Relaxed surfaces of CdHg5S6 (C2)

Miller indices refer to the conventional cell with roughly a = 7.1 Å, b = 4.5 Å, c = 19.6 Å, beta = 94.4°. A slab's termination, or an adsorbate's site, needn't be the most stable one. Unless it was free, the lattice is the bulk crystal's, which may come from another functional.

A (110) slab (3 Cd, 15 Hg and 18 S atoms), relaxed in r2SCAN with the first 15 atoms held:
36
Lattice="4.1649 0 0 -0.9676 19.3228 0 0 0 25.408" pbc="T T F"
S 0.224 14.346 10.841
S 2.596 1.307 10.879
S 2.311 11.091 10.979
Cd -0.502 19.138 11.288
Hg -0.298 9.462 11.749
Hg 2.399 2.939 12.582
S 1.149 7.828 12.699
Hg 2.155 12.665 12.747
S 0.843 17.611 12.835
Hg -0.302 6.173 13.585
Hg -0.53 15.9 13.724
S 2.327 4.528 14.339
S 2.154 14.234 14.529
S 0.361 1.195 14.567
S 0.077 10.979 14.668
S 0.79 1.497 7.219
S 0.282 11.351 7.221
Hg 1.854 9.8 8.065
Cd 2.783 0.348 8.174
Hg 0.613 3.15 8.885
S 3.256 8.07 8.87
Hg 0.255 12.775 9.08
S 3.059 17.735 9.127
Hg 1.779 6.498 9.811
Hg 1.649 16.095 10.109
S 0.323 4.768 10.542
Cd 1.273 18.911 15.138
Hg 1.571 9.314 15.488
Hg 0.247 2.832 16.259
S 3.042 7.684 16.371
Hg 0.07 12.62 16.394
S 2.821 17.488 16.414
Hg 1.662 5.95 17.199
Hg 1.519 15.742 17.304
S 0.125 4.364 18.03
S 0.053 14.111 18.193

A (100) slab (3 Cd, 15 Hg and 18 S atoms), relaxed in r2SCAN:
36
Lattice="4.3141 0 0 0 19.347 0 0 0 25.2651" pbc="T T F"
S 0.846 0.995 7.2
S 0.888 10.98 7.296
Hg 3.558 2.563 7.898
Hg 3.628 12.45 8.251
S 2.17 4.292 8.766
Hg 0.833 9.299 8.927
S 2.198 14.076 9.203
Cd 0.972 19.27 9.356
Hg 3.676 5.884 9.629
Hg 3.678 15.653 10.134
S 0.841 7.531 10.483
S 2.98 0.952 10.792
S 0.83 17.332 10.933
S 3.031 10.72 10.971
Hg 1.626 2.793 11.452
Hg 1.476 12.283 11.819
S 0.033 4.251 12.419
Hg 3.092 9.049 12.633
Cd 3.646 18.722 12.633
S 0.033 13.846 12.846
Hg 1.476 5.814 13.446
Hg 1.626 15.305 13.813
S 0.83 0.766 14.332
S 3.031 7.377 14.294
S 2.98 17.145 14.473
S 0.841 10.566 14.783
Hg 3.678 2.444 15.131
Hg 3.676 12.213 15.636
Cd 0.972 18.174 15.909
S 2.198 4.021 16.063
Hg 0.833 8.798 16.338
S 2.17 13.806 16.499
Hg 3.628 5.647 17.014
Hg 3.558 15.535 17.367
S 0.888 7.117 17.969
S 0.846 17.102 18.065

A (10-1) slab (4 Cd, 20 Hg and 24 S atoms), relaxed in r2SCAN with the first 16 atoms held:
48
Lattice="4.3141 0 0 0 20.2227 0 0 0 28.8907" pbc="T T F"
S 2.977 0.229 11.667
Cd 1.486 2.112 12.744
Hg 3.102 12.223 12.744
S 2.977 3.995 13.821
Hg 1.461 5.807 13.979
S 0.84 14.292 13.995
Hg 3.603 16.07 14.235
S 4.276 7.618 14.279
S 2.119 17.885 14.612
Hg 1.446 9.433 14.655
S 2.998 11.211 14.895
Hg 3.618 19.696 14.912
S 0.82 1.285 15.07
Cd 3.643 3.168 16.147
Hg 0.945 13.28 16.147
S 0.82 5.051 17.224
S 0.893 12.226 7.078
Hg 3.668 13.971 7.459
S 2.222 15.807 7.8
Hg 3.676 17.67 7.995
S 0.884 19.463 7.959
Hg 0.838 11.236 9.198
Cd 4.271 0.74 9.582
S 0.905 2.959 10.4
Hg 3.619 4.682 10.605
S 3.035 13.207 10.587
Hg 1.5 15.01 10.746
S 2.152 6.511 10.765
Hg 3.634 8.319 11.076
S 0.015 16.803 11.217
S 0.85 10.106 11.281
Hg 1.558 18.564 11.488
Hg 3.715 6.939 17.402
S 3.007 15.397 17.609
S 2.173 8.7 17.674
Hg 1.477 17.184 17.814
Hg 3.657 10.493 18.145
S 4.309 18.992 18.126
Hg 1.462 0.598 18.286
S 0.878 12.296 18.303
S 3.062 2.321 18.491
Cd 2.114 4.54 19.309
Hg 2.995 14.267 19.692
S 3.041 6.04 20.931
Hg 1.518 7.833 20.896
S 0.065 9.696 21.091
Hg 1.511 11.532 21.432
S 3.05 13.277 21.813

A (11-1) slab (3 Cd, 15 Hg and 18 S atoms), relaxed in r2SCAN with the first 13 atoms held:
36
Lattice="4.1649 0 0 0.9629 19.5618 0 0 0 26.2046" pbc="T T F"
S 5.008 18.738 11.426
S 0.396 5.588 11.727
Hg 3.867 10.531 11.897
Hg 2.155 13.865 12.273
S 2.596 2.358 12.58
Hg 3.635 17.226 12.622
S 1.149 9.106 13.137
Cd 0.466 0.97 13.263
S 2.154 15.741 13.727
Hg 2.399 4.282 13.945
Hg 3.863 7.647 14.32
S 4.242 12.571 14.477
S 2.774 19.324 15.07
S 4.386 11.478 7.203
S 3.401 17.91 7.892
Hg 1.845 10.126 8.27
Hg 4.442 13.264 8.732
S 0.707 1.819 8.928
Hg 1.543 16.809 8.912
Cd 2.779 0.342 9.345
S 3.238 8.561 9.406
S 4.539 15.065 10.225
Hg 0.547 3.655 10.344
Hg 1.779 7.156 10.594
S 2.235 11.917 10.919
S 2.431 6.089 15.466
Hg 1.64 11.13 15.535
Hg 4.131 14.538 15.786
Cd 2.176 1.835 16.334
Hg 1.512 17.68 16.271
S 3.099 9.702 16.732
S 4.236 2.767 17.263
S 4.057 16.33 17.331
Hg 4.199 5.065 17.863
Hg 1.651 8.278 17.913
S 4.266 7.006 19.153
